Relaxed structures: R-3m GeSb2Te4(0001) on Fd-3m La2Zr2O7(110)

10 cells of GeSb2Te4(0001) on 2 of La2Zr2O7(110), with [10-10] along [1-10]; the film is strained by +3.4% and +1.3% in the plane and −2.7% along its normal. The learned potential PET-MAD placed the film on the substrate, for up to three pairs of terminations. DFT then relaxed up to 6 Å on each side of the interface, with the rest of the substrate held and the rest of the film rigid, and the same atoms of each slab alone.

The strained slab of R-3m GeSb2Te4(0001) alone (20 Ge, 40 Sb and 80 Te atoms), relaxed in r2SCAN+rVV10:
140
Lattice="7.6252 0 0 0 21.5675 0 0 0 38.4" pbc="T T F"
Te 4.142 1.943 7.254
Te 0.33 4.102 7.255
Te 4.144 6.26 7.255
Te 0.332 8.414 7.257
Te 4.146 10.572 7.256
Te 0.33 12.728 7.255
Te 4.141 14.885 7.256
Te 0.332 17.043 7.256
Te 4.144 19.198 7.256
Te 0.333 21.355 7.258
Sb 1.613 1.953 8.91
Sb 5.422 4.107 8.908
Sb 1.614 6.263 8.911
Sb 5.424 8.422 8.91
Sb 1.613 10.579 8.91
Sb 5.422 12.736 8.909
Sb 1.609 14.891 8.909
Sb 5.422 17.047 8.909
Sb 1.612 19.204 8.912
Sb 5.424 21.363 8.909
Te 6.719 1.947 10.881
Te 2.909 4.103 10.885
Te 6.721 6.259 10.882
Te 2.907 8.416 10.881
Te 6.719 10.574 10.883
Te 2.908 12.731 10.882
Te 6.721 14.888 10.883
Te 2.907 17.041 10.882
Te 6.72 19.199 10.881
Te 2.905 21.358 10.882
Ge 4.194 1.953 12.511
Ge 0.381 4.11 12.511
Ge 4.194 6.267 12.511
Ge 0.381 8.423 12.511
Ge 4.194 10.58 12.511
Ge 0.381 12.737 12.511
Ge 4.194 14.894 12.511
Ge 0.381 17.05 12.511
Ge 4.194 19.207 12.511
Ge 0.381 21.364 12.511
Te 1.665 1.944 14.167
Te 5.478 4.1 14.167
Te 1.665 6.257 14.167
Te 5.478 8.414 14.167
Te 1.665 10.57 14.167
Te 5.478 12.727 14.167
Te 1.665 14.884 14.167
Te 5.478 17.041 14.167
Te 1.665 19.198 14.167
Te 5.478 21.354 14.167
Sb 6.748 1.948 16.127
Sb 2.936 4.105 16.127
Sb 6.748 6.262 16.127
Sb 2.936 8.418 16.127
Sb 6.748 10.575 16.127
Sb 2.936 12.732 16.127
Sb 6.748 14.889 16.127
Sb 2.936 17.045 16.127
Sb 6.748 19.202 16.127
Sb 2.936 21.359 16.127
Te 4.222 1.942 17.776
Te 0.409 4.099 17.776
Te 4.222 6.255 17.776
Te 0.409 8.412 17.776
Te 4.222 10.569 17.776
Te 0.409 12.726 17.776
Te 4.222 14.882 17.776
Te 0.409 17.039 17.776
Te 4.222 19.196 17.776
Te 0.409 21.353 17.776
Te 1.644 1.946 20.612
Te 5.457 4.103 20.612
Te 1.644 6.26 20.612
Te 5.457 8.417 20.612
Te 1.644 10.573 20.612
Te 5.457 12.73 20.612
Te 1.644 14.887 20.612
Te 5.457 17.044 20.612
Te 1.644 19.201 20.612
Te 5.457 21.357 20.612
Sb 6.727 1.955 22.269
Sb 2.915 4.112 22.269
Sb 6.727 6.269 22.269
Sb 2.915 8.425 22.269
Sb 6.727 10.582 22.269
Sb 2.915 12.739 22.269
Sb 6.727 14.896 22.269
Sb 2.915 17.052 22.269
Sb 6.727 19.209 22.269
Sb 2.915 21.366 22.269
Te 4.201 1.945 24.232
Te 0.388 4.102 24.232
Te 4.201 6.259 24.232
Te 0.388 8.416 24.232
Te 4.201 10.572 24.232
Te 0.388 12.729 24.232
Te 4.201 14.886 24.232
Te 0.388 17.043 24.232
Te 4.201 19.199 24.232
Te 0.388 21.356 24.232
Ge 1.652 1.953 25.893
Ge 5.464 4.11 25.893
Ge 1.652 6.267 25.893
Ge 5.464 8.423 25.893
Ge 1.652 10.58 25.893
Ge 5.464 12.737 25.893
Ge 1.652 14.894 25.893
Ge 5.464 17.05 25.893
Ge 1.652 19.207 25.893
Ge 5.464 21.364 25.893
Te 6.771 1.947 27.52
Te 2.958 4.104 27.52
Te 6.771 6.26 27.52
Te 2.958 8.417 27.52
Te 6.771 10.574 27.52
Te 2.958 12.73 27.52
Te 6.771 14.887 27.52
Te 2.958 17.044 27.52
Te 6.771 19.201 27.52
Te 2.958 21.357 27.52
Sb 4.243 1.954 29.494
Sb 0.43 4.111 29.494
Sb 4.243 6.268 29.494
Sb 0.43 8.425 29.494
Sb 4.243 10.581 29.494
Sb 0.43 12.738 29.494
Sb 4.243 14.895 29.494
Sb 0.43 17.052 29.494
Sb 4.243 19.208 29.494
Sb 0.43 21.365 29.494
Te 1.72 1.945 31.146
Te 5.533 4.101 31.146
Te 1.72 6.258 31.146
Te 5.533 8.415 31.146
Te 1.72 10.572 31.146
Te 5.533 12.729 31.146
Te 1.72 14.885 31.146
Te 5.533 17.042 31.146
Te 1.72 19.199 31.146
Te 5.533 21.355 31.146
